Relaxed structures: Pm-3m LaZn(100) on Pnma SrSnO3(101)

5 cells of LaZn(100) on 1 of SrSnO3(101), with [02-1] along [010]; the film is strained by −3.2% and −3.3% in the plane and +4.5% along its normal. The learned potential PET-MAD placed the film on the substrate, for up to three pairs of terminations. DFT then relaxed up to 6 Å on each side of the interface, with the rest of the substrate held and the rest of the film rigid, and the same atoms of each slab alone.

The interface (20 La, 60 O, 20 Sn, 20 Sr and 20 Zn atoms), relaxed in r2SCAN+rVV10:
140
Lattice="8.081 0 0 0 8.0872 0 0 0 48" pbc="T T F"
O 0.258 4.17 7.342
O 3.778 4.174 7.344
O 4.309 7.912 7.329
O 7.806 7.91 7.329
Sr 6.062 1.773 7.43
Sr 6.06 6.12 7.462
Sr 2.023 2.265 7.55
Sr 2.019 6.069 7.585
O 2.019 0.289 9.05
O 4.381 2.014 9.175
O 7.738 2.013 9.174
O 6.059 4.418 9.204
Sn 0.012 8.077 9.347
Sn 4.026 8.078 9.347
Sn 4.045 4.041 9.358
Sn 8.075 4.04 9.357
O 2.019 3.67 9.614
O 0.346 6.059 9.601
O 3.693 6.06 9.601
O 6.06 7.787 9.651
Sr 6.059 1.936 11.277
Sr 6.061 5.927 11.336
O 0.281 0.242 11.378
O 3.758 0.243 11.378
O 4.326 3.792 11.387
O 7.793 3.792 11.387
Sr 2.019 2.088 11.533
Sr 2.019 6.191 11.495
O 2.02 4.261 13.086
O 4.323 6.065 13.141
O 7.799 6.065 13.141
O 6.061 0.317 13.186
Sn 0 4.042 13.405
Sn 4.04 4.042 13.405
Sn 0 8.086 13.405
Sn 4.04 8.086 13.405
O 2.02 7.767 13.624
O 0.282 2.019 13.669
O 3.758 2.019 13.669
O 6.061 3.823 13.724
Sr 6.061 1.895 15.343
Sr 6.061 5.98 15.302
O 0.282 4.306 15.426
O 3.758 4.306 15.426
O 4.323 7.822 15.428
O 7.799 7.822 15.428
Sr 2.02 2.146 15.511
Sr 2.02 6.148 15.552
O 2.02 0.218 17.13
O 4.323 2.022 17.185
O 7.799 2.022 17.185
O 6.061 4.361 17.23
Sn 0 4.043 17.449
Sn 4.04 4.043 17.449
Sn 0 8.086 17.449
Sn 4.04 8.086 17.449
O 2.02 3.724 17.668
O 0.282 6.063 17.713
O 3.758 6.063 17.713
O 6.061 7.867 17.768
Sr 6.061 1.937 19.346
Sr 6.061 5.939 19.387
O 0.282 0.263 19.469
O 3.758 0.263 19.469
O 4.323 3.779 19.472
O 7.799 3.779 19.472
Sr 2.02 2.105 19.596
Sr 2.02 6.19 19.555
O 6.075 0.238 21.209
O 4.274 6.067 21.209
O 7.847 6.067 21.19
O 2.013 4.217 21.254
Sn 4.062 4.056 21.473
Sn 8.057 4.072 21.495
Sn 0.007 8.062 21.505
Sn 4.054 8.079 21.511
O 0.202 2.023 21.715
O 3.832 2.025 21.697
O 2.026 7.786 21.665
O 6.061 3.865 21.751
Sr 6.118 1.841 23.232
Sr 2.002 2.32 23.337
Sr 6.039 5.95 23.367
O 3.834 4.352 23.497
Sr 2.047 6.108 23.54
O 0.157 4.398 23.564
O 4.462 7.842 23.553
O 7.731 7.762 23.578
O 2.065 0.302 24.565
O 4.643 2.101 25.062
O 7.572 2.008 25.196
O 1.992 3.437 25.43
Sn 0.324 0.097 25.539
Sn 3.994 3.998 25.547
O 6.048 4.714 25.537
Sn 3.786 0.178 25.563
Sn 0.015 4.206 25.712
O 3.683 6.095 25.767
O 0.771 6.155 26.026
O 6.62 7.741 26.664
La 6.075 1.957 26.982
Zn 1.651 2.356 27.084
Zn 5.351 6.058 27.064
Zn 2.421 5.918 27.406
Zn 3.647 3.715 28.224
La 7.785 7.04 28.593
Zn 6.108 4.401 28.873
La 2.8 0.681 29.157
La 0.934 3.642 29.77
Zn 5.868 1.225 30.181
La 4.353 6.354 30.202
Zn 4.168 3.161 30.625
Zn 0.105 0.931 31.156
Zn 1.422 6.321 31.312
Zn 6.428 4.289 31.361
La 2.361 0.314 33.244
La 5.593 1.931 33.244
La 0.745 3.549 33.244
La 3.977 5.166 33.244
La 7.209 6.783 33.244
Zn 8.017 1.122 35.196
Zn 3.169 2.74 35.196
Zn 6.401 4.357 35.196
Zn 1.553 5.975 35.196
Zn 4.785 7.592 35.196
La 2.359 0.311 37.077
La 5.591 1.929 37.077
La 0.743 3.546 37.077
La 3.975 5.163 37.077
La 7.207 6.781 37.077
Zn 8.019 1.118 39.09
Zn 3.171 2.735 39.09
Zn 6.403 4.353 39.09
Zn 1.554 5.97 39.09
Zn 4.787 7.588 39.09
La 2.358 0.304 40.868
La 5.59 1.922 40.868
La 0.742 3.539 40.868
La 3.974 5.157 40.868
La 7.207 6.774 40.868

The strained slab of Pm-3m LaZn(100) alone (20 La and 20 Zn atoms), relaxed in r2SCAN+rVV10:
40
Lattice="8.081 0 0 0 8.0872 0 0 0 26.88" pbc="T T F"
Zn 0.642 1.698 6.63
Zn 3.988 3.8 6.842
Zn 6.608 5.031 6.842
Zn 2.757 6.42 6.839
Zn 5.374 7.655 6.839
La 3.076 1.017 8.56
La 6.286 2.35 8.56
La 1.309 4.125 8.564
La 8.057 7.338 8.554
La 4.682 5.73 8.97
Zn 5.513 0.157 10.634
Zn 0.641 1.685 10.558
Zn 3.849 3.215 10.633
Zn 7.194 4.901 10.634
Zn 2.167 6.564 10.634
La 3.064 0.878 12.547
La 6.297 2.496 12.547
La 1.448 4.113 12.547
La 4.681 5.731 12.547
La 7.913 7.348 12.547
Zn 5.489 0.07 14.499
Zn 0.64 1.687 14.499
Zn 3.873 3.304 14.499
Zn 7.105 4.922 14.499
Zn 2.256 6.539 14.499
La 3.062 0.876 16.38
La 6.295 2.494 16.38
La 1.446 4.111 16.38
La 4.679 5.728 16.38
La 7.911 7.346 16.38
Zn 5.49 0.065 18.393
Zn 0.642 1.683 18.393
Zn 3.874 3.3 18.393
Zn 7.107 4.918 18.393
Zn 2.258 6.535 18.393
La 3.062 0.869 20.171
La 6.294 2.487 20.171
La 1.446 4.104 20.171
La 4.678 5.721 20.171
La 7.91 7.339 20.171

The interface (20 La, 60 O, 20 Sn, 20 Sr and 20 Zn atoms), relaxed in r2SCAN+rVV10:
140
Lattice="8.081 0 0 0 8.0872 0 0 0 48" pbc="T T F"
O 2.021 4.261 6.696
O 6.061 0.307 6.75
O 4.309 6.067 6.761
O 7.816 6.067 6.76
Sn 0.033 4.073 6.971
Sn 4.007 4.073 6.972
Sn 4.062 8.065 6.976
Sn 8.059 8.065 6.975
O 0.168 2.026 7.162
O 3.878 2.026 7.164
O 6.061 3.88 7.173
O 2.02 7.936 7.156
Sr 6.062 1.93 8.818
Sr 6.06 5.993 8.791
Sr 2.019 2.12 8.958
O 0.27 4.277 8.967
O 3.769 4.28 8.968
Sr 2.02 6.144 9.005
O 4.308 7.83 8.97
O 7.811 7.834 8.97
O 2.02 0.226 10.641
O 4.337 2.021 10.713
O 7.784 2.02 10.712
O 6.061 4.379 10.753
Sn 0.002 0.001 10.981
Sn 4.039 0.001 10.98
Sn 0 4.037 10.982
Sn 4.04 4.037 10.982
O 2.02 3.704 11.189
O 0.282 6.062 11.238
O 3.758 6.062 11.238
O 6.061 7.866 11.293
Sr 6.061 1.936 12.871
Sr 6.061 5.938 12.912
O 0.282 0.262 12.995
O 3.758 0.262 12.995
O 4.323 3.778 12.997
O 7.799 3.778 12.997
Sr 2.02 2.104 13.121
Sr 2.02 6.189 13.08
O 2.02 4.261 14.699
O 6.061 0.317 14.799
O 4.323 6.065 14.754
O 7.799 6.065 14.754
Sn 0 4.042 15.018
Sn 4.04 4.042 15.018
Sn 0 8.086 15.018
Sn 4.04 8.086 15.018
O 2.02 7.767 15.237
O 0.282 2.019 15.282
O 3.758 2.019 15.282
O 6.061 3.823 15.337
Sr 6.061 5.98 16.915
Sr 6.061 1.895 16.956
O 0.282 4.306 17.038
O 3.758 4.306 17.038
O 4.323 7.822 17.041
O 7.799 7.822 17.041
Sr 2.02 2.146 17.124
Sr 2.02 6.148 17.165
O 2.02 0.218 18.742
O 4.323 2.022 18.798
O 7.799 2.022 18.798
O 6.061 4.361 18.842
Sn 0 4.043 19.061
Sn 4.04 4.043 19.061
Sn 0 8.086 19.061
Sn 4.04 8.086 19.061
O 2.02 3.724 19.28
O 0.282 6.063 19.325
O 3.758 6.063 19.325
O 6.061 7.867 19.38
Sr 6.073 1.94 20.914
Sr 6.063 5.939 20.969
O 3.733 0.244 21.093
O 0.275 0.266 21.099
Sr 2.013 2.092 21.143
O 4.3 3.772 21.096
O 7.846 3.794 21.099
Sr 2.012 6.175 21.119
O 6.04 0.252 22.863
O 2.038 4.243 22.912
O 4.245 6.053 22.859
O 7.858 6.081 22.858
Sn 8.062 0.015 23.123
Sn 4.073 4.021 23.112
Sn 0.004 4.055 23.125
Sn 4.026 8.073 23.104
O 0.193 2.04 23.374
O 3.843 2.007 23.368
O 6.081 3.858 23.352
O 1.998 7.876 23.351
Sr 6.067 6.03 24.805
Sr 6.008 1.891 24.857
Sr 2.12 5.989 24.905
Sr 2.019 2.087 25.022
O 3.981 4.214 25.197
O 0.208 4.36 25.191
O 4.225 7.802 25.174
O 7.719 7.978 25.189
La 7.585 0.137 27.581
La 4.498 3.906 27.595
La 0.146 4.502 27.588
La 3.916 7.592 27.582
La 2.122 1.987 28.813
Zn 6.09 6.06 29.473
Zn 5.022 1.36 29.698
Zn 2.637 4.959 29.696
Zn 1.351 7.185 29.738
Zn 7.259 2.654 29.805
La 7.014 0.256 31.724
La 5.12 3.753 31.691
La 0.293 5.123 31.724
La 3.781 6.983 31.69
La 2.04 2.017 31.843
Zn 4.458 1.197 33.695
Zn 7.691 2.815 33.695
Zn 2.842 4.432 33.695
Zn 6.075 6.05 33.695
Zn 1.226 7.667 33.695
La 6.883 0.389 35.647
La 2.034 2.006 35.647
La 5.267 3.624 35.647
La 0.418 5.241 35.647
La 3.65 6.859 35.647
Zn 4.466 1.198 37.593
Zn 7.699 2.816 37.593
Zn 2.85 4.433 37.593
Zn 6.082 6.051 37.593
Zn 1.234 7.668 37.593
La 6.886 0.381 39.524
La 2.037 1.999 39.524
La 5.27 3.616 39.524
La 0.421 5.234 39.524
La 3.653 6.851 39.524
Zn 4.465 1.192 41.305
Zn 7.698 2.81 41.305
Zn 2.849 4.427 41.305
Zn 6.081 6.045 41.305
Zn 1.233 7.662 41.305

The slab of Pnma SrSnO3(101) alone (60 O, 20 Sn and 20 Sr atoms), relaxed in r2SCAN+rVV10:
100
Lattice="8.081 0 0 0 8.0872 0 0 0 32" pbc="T T F"
O 6.061 0.307 6.832
O 2.021 4.261 6.778
O 4.309 6.067 6.843
O 7.816 6.067 6.843
Sn 0.033 4.073 7.053
Sn 4.007 4.073 7.054
Sn 4.062 8.065 7.059
Sn 8.059 8.065 7.058
O 0.168 2.026 7.245
O 3.878 2.026 7.247
O 2.02 7.936 7.239
O 6.061 3.88 7.255
Sr 6.062 1.93 8.9
Sr 6.06 5.993 8.873
Sr 2.019 2.12 9.04
O 0.27 4.277 9.05
O 3.769 4.28 9.05
Sr 2.02 6.144 9.087
O 4.308 7.83 9.052
O 7.811 7.834 9.052
O 2.02 0.226 10.724
O 4.337 2.021 10.795
O 7.784 2.02 10.794
O 6.061 4.379 10.836
Sn 0.002 0.001 11.063
Sn 4.039 0.001 11.063
Sn 0 4.037 11.064
Sn 4.04 4.037 11.065
O 2.02 3.704 11.271
O 0.282 6.062 11.32
O 3.758 6.062 11.32
O 6.061 7.866 11.376
Sr 6.061 1.936 12.953
Sr 6.061 5.938 12.995
O 0.282 0.262 13.077
O 3.758 0.262 13.077
O 4.323 3.778 13.08
O 7.799 3.778 13.08
Sr 2.02 2.104 13.204
Sr 2.02 6.189 13.162
O 2.02 4.261 14.781
O 4.323 6.065 14.836
O 7.799 6.065 14.836
O 6.061 0.317 14.881
Sn 0 4.042 15.1
Sn 4.04 4.042 15.1
Sn 0 8.086 15.1
Sn 4.04 8.086 15.1
O 2.02 7.767 15.319
O 0.282 2.019 15.364
O 3.758 2.019 15.364
O 6.061 3.823 15.419
Sr 6.061 1.895 17.038
Sr 6.061 5.98 16.997
O 0.282 4.306 17.121
O 3.758 4.306 17.121
O 4.323 7.822 17.123
O 7.799 7.822 17.123
Sr 2.02 2.146 17.206
Sr 2.02 6.148 17.247
O 2.02 0.218 18.825
O 4.323 2.022 18.88
O 7.799 2.022 18.88
O 6.061 4.361 18.925
Sn 0 4.043 19.144
Sn 4.04 4.043 19.144
Sn 0 8.086 19.144
Sn 4.04 8.086 19.144
O 2.02 3.724 19.363
O 0.282 6.063 19.408
O 3.758 6.063 19.408
O 6.061 7.867 19.463
Sr 6.06 1.954 21.022
Sr 6.06 5.941 21.061
O 0.287 0.238 21.16
O 3.754 0.237 21.16
O 4.323 3.806 21.168
O 7.798 3.804 21.168
Sr 2.021 6.193 21.213
Sr 2.02 2.098 21.269
O 6.061 0.361 22.932
O 2.02 4.333 22.896
O 4.385 6.064 22.963
O 7.738 6.063 22.962
Sn 4.053 4.044 23.206
Sn 8.068 4.043 23.206
Sn 0.006 8.083 23.195
Sn 4.036 8.084 23.195
O 0.342 2.021 23.365
O 3.697 2.022 23.361
O 2.021 7.711 23.351
O 6.06 3.748 23.501
Sr 6.065 1.769 25
Sr 6.061 6.056 24.967
Sr 2.023 2.245 25.113
Sr 2.017 5.991 25.08
O 0.276 4.205 25.221
O 3.762 4.205 25.22
O 4.308 7.964 25.207
O 7.815 7.958 25.206

The strained slab of Pm-3m LaZn(100) alone (20 La and 20 Zn atoms), relaxed in r2SCAN+rVV10:
40
Lattice="8.081 0 0 0 8.0872 0 0 0 26.88" pbc="T T F"
La 6.863 0.423 6.912
La 2.015 2.04 6.912
La 5.247 3.658 6.912
La 0.399 5.275 6.912
La 3.631 6.893 6.912
Zn 4.439 1.232 8.612
Zn 7.672 2.849 8.612
Zn 2.823 4.467 8.612
Zn 6.055 6.084 8.612
Zn 1.207 7.702 8.612
La 6.864 0.423 10.565
La 2.015 2.041 10.565
La 5.248 3.658 10.565
La 0.399 5.276 10.565
La 3.631 6.893 10.565
Zn 4.439 1.232 12.47
Zn 7.672 2.85 12.47
Zn 2.823 4.467 12.47
Zn 6.056 6.085 12.47
Zn 1.207 7.702 12.47
La 6.864 0.424 14.423
La 2.015 2.041 14.423
La 5.247 3.659 14.423
La 0.399 5.276 14.423
La 3.631 6.894 14.423
Zn 4.447 1.234 16.368
Zn 7.679 2.851 16.368
Zn 2.831 4.468 16.368
Zn 6.063 6.086 16.368
Zn 1.214 7.703 16.368
La 6.867 0.416 18.3
La 2.018 2.034 18.3
La 5.25 3.651 18.3
La 0.402 5.269 18.3
La 3.634 6.886 18.3
Zn 4.446 1.227 20.08
Zn 7.678 2.845 20.08
Zn 2.83 4.462 20.08
Zn 6.062 6.08 20.08
Zn 1.214 7.697 20.08

The interface (20 La, 60 O, 20 Sn, 20 Sr and 20 Zn atoms), relaxed in r2SCAN+rVV10:
140
Lattice="8.081 0 0 0 8.0872 0 0 0 48" pbc="T T F"
O 2.021 4.261 7.005
O 6.061 0.307 7.059
O 4.309 6.067 7.07
O 7.816 6.067 7.07
Sn 0.033 4.073 7.28
Sn 4.007 4.073 7.281
Sn 4.062 8.065 7.285
Sn 8.059 8.065 7.285
O 0.168 2.026 7.471
O 3.878 2.026 7.473
O 6.061 3.88 7.482
O 2.02 7.936 7.466
Sr 6.062 1.93 9.127
Sr 6.06 5.993 9.1
Sr 2.019 2.12 9.267
O 0.27 4.277 9.277
O 3.769 4.28 9.277
Sr 2.02 6.144 9.314
O 4.308 7.83 9.279
O 7.811 7.834 9.279
O 2.02 0.226 10.951
O 4.337 2.021 11.022
O 7.784 2.02 11.021
O 6.061 4.379 11.063
Sn 0.002 0.001 11.29
Sn 4.039 0.001 11.29
Sn 0 4.037 11.291
Sn 4.04 4.037 11.291
O 2.02 3.704 11.498
O 0.282 6.062 11.547
O 3.758 6.062 11.547
O 6.061 7.866 11.602
Sr 6.061 1.936 13.18
Sr 6.061 5.938 13.221
O 0.282 0.262 13.304
O 3.758 0.262 13.304
O 4.323 3.778 13.306
O 7.799 3.778 13.306
Sr 2.02 2.104 13.43
Sr 2.02 6.189 13.389
O 2.02 4.261 15.008
O 6.061 0.317 15.108
O 4.323 6.065 15.063
O 7.799 6.065 15.063
Sn 0 4.042 15.327
Sn 4.04 4.042 15.327
Sn 0 8.086 15.327
Sn 4.04 8.086 15.327
O 2.02 7.767 15.546
O 0.282 2.019 15.591
O 3.758 2.019 15.591
O 6.061 3.823 15.646
Sr 6.061 5.98 17.224
Sr 6.061 1.895 17.265
O 0.282 4.306 17.348
O 3.758 4.306 17.348
Sr 2.02 2.146 17.433
O 4.323 7.822 17.35
O 7.799 7.822 17.35
Sr 2.02 6.148 17.474
O 2.02 0.218 19.052
O 4.323 2.022 19.107
O 7.799 2.022 19.107
O 6.061 4.361 19.152
Sn 0 4.043 19.371
Sn 4.04 4.043 19.371
Sn 0 8.086 19.371
Sn 4.04 8.086 19.371
O 2.02 3.724 19.59
O 0.282 6.063 19.635
O 3.758 6.063 19.635
O 6.061 7.867 19.69
Sr 6.054 1.922 21.236
Sr 6.069 5.934 21.267
O 0.3 0.281 21.385
O 3.78 0.27 21.411
O 4.324 3.756 21.393
O 7.787 3.761 21.387
Sr 2.047 2.099 21.484
Sr 2.037 6.203 21.454
O 2.03 4.253 23.066
O 4.368 6.069 23.13
O 7.832 6.068 23.109
O 6.074 0.328 23.207
Sn 0.029 0.017 23.384
Sn 0.013 4.034 23.386
Sn 4.05 4.044 23.395
Sn 4.063 8.074 23.461
O 2.052 7.758 23.624
O 0.305 2.026 23.693
O 6.068 3.81 23.72
O 3.802 2.006 23.76
Sr 6.163 5.982 25.115
Sr 6.093 1.882 25.29
O 0.235 4.292 25.43
O 3.695 4.316 25.377
O 7.835 7.846 25.375
Sr 2.029 2.304 25.501
Sr 1.934 6.114 25.453
O 4.37 7.785 25.555
Zn 4.248 4.388 27.231
Zn 7.956 0.024 27.302
Zn 7.928 4.263 27.459
La 4.505 7.55 27.913
Zn 1.981 1.062 28.42
Zn 4.406 2.302 28.484
La 7.26 1.922 29.684
La 5.76 5.003 29.743
La 0.71 6.655 29.747
La 2.24 3.855 29.766
Zn 2.108 0.998 31.11
Zn 4.574 2.186 31.126
Zn 3.449 6.508 31.131
Zn 5.971 7.689 31.25
Zn 8.027 4.298 31.741
La 3.986 0.275 33.432
La 7.218 1.893 33.432
La 2.37 3.51 33.432
La 5.602 5.127 33.432
La 0.753 6.745 33.432
Zn 1.562 1.084 35.384
Zn 4.794 2.701 35.384
Zn 8.026 4.319 35.384
Zn 3.178 5.936 35.384
Zn 6.41 7.553 35.384
La 3.984 0.273 37.265
La 7.216 1.89 37.265
La 2.368 3.508 37.265
La 5.6 5.125 37.265
La 0.752 6.742 37.265
Zn 1.563 1.079 39.279
Zn 4.796 2.697 39.279
Zn 8.028 4.314 39.279
Zn 3.179 5.932 39.279
Zn 6.412 7.549 39.279
La 3.983 0.266 41.056
La 7.215 1.883 41.056
La 2.367 3.501 41.056
La 5.599 5.118 41.056
La 0.751 6.736 41.056
